Relaxed surfaces of NiVTcO7 (R-3)

Miller indices refer to the conventional cell with roughly a = 4.9 Å, c = 35.0 Å. A slab's termination, or an adsorbate's site, needn't be the most stable one. Unless it was free, the lattice is the bulk crystal's, which may come from another functional.

A (0001) slab (2 Ni, 14 O, 2 Tc and 2 V atoms), relaxed in r2SCAN+rVV10+U:
20
Lattice="4.9081 0 0 -2.4541 4.2506 0 0 0 25.9104" pbc="T T F"
O 0 0 7.282
Tc 0 0 8.955
O -0.736 1.449 9.543
O 1.567 2.889 9.543
O -0.831 4.163 9.543
Ni 0 2.834 10.809
O 3.309 0.094 11.927
O 0.881 1.337 11.927
O 3.172 2.819 11.927
V 2.454 1.417 12.626
V 0 0 13.284
O 1.573 0.08 13.983
O 4.053 1.322 13.983
O 1.736 2.848 13.983
Ni 0 2.834 15.102
O 0.831 1.504 16.368
O -1.567 2.779 16.368
O 0.736 4.218 16.368
Tc 2.454 1.417 16.956
O 2.454 1.417 18.628

A (0001) slab (4 Ni, 28 O, 4 Tc and 4 V atoms), relaxed in r2SCAN+rVV10+U with the first 22 atoms held:
40
Lattice="4.9081 0 0 -2.4541 4.2506 0 0 0 37.5837" pbc="T T F"
V 2.454 1.417 12.625
V 0 0 13.285
O 1.573 0.079 13.983
O 4.053 1.323 13.983
O 1.736 2.849 13.983
Ni 0 2.834 15.105
O 0.834 1.495 16.359
O -1.576 2.78 16.359
O 0.742 4.225 16.359
Tc 2.454 1.417 16.951
O 2.454 1.417 18.63
O 0 2.834 18.953
Tc 0 2.834 20.633
O 1.712 0.025 21.224
O 4.03 1.47 21.224
O 1.62 2.755 21.224
Ni 2.454 1.417 22.479
O 0.718 1.402 23.6
O -1.599 2.928 23.6
O 0.881 4.172 23.6
V 0 0 24.299
V 0 2.834 24.958
O 0 0 7.282
Tc 0 0 8.955
O -0.736 1.449 9.543
O 1.567 2.889 9.543
O -0.831 4.163 9.543
Ni 0 2.834 10.809
O 3.309 0.094 11.927
O 0.881 1.337 11.927
O 3.172 2.819 11.927
O -0.718 1.432 25.656
O 1.573 2.913 25.656
O -0.855 4.156 25.656
Ni 2.454 1.417 26.776
O 3.285 0.088 28.041
O 0.887 1.362 28.041
O 3.19 2.801 28.041
Tc 0 0 28.629
O 0 0 30.302
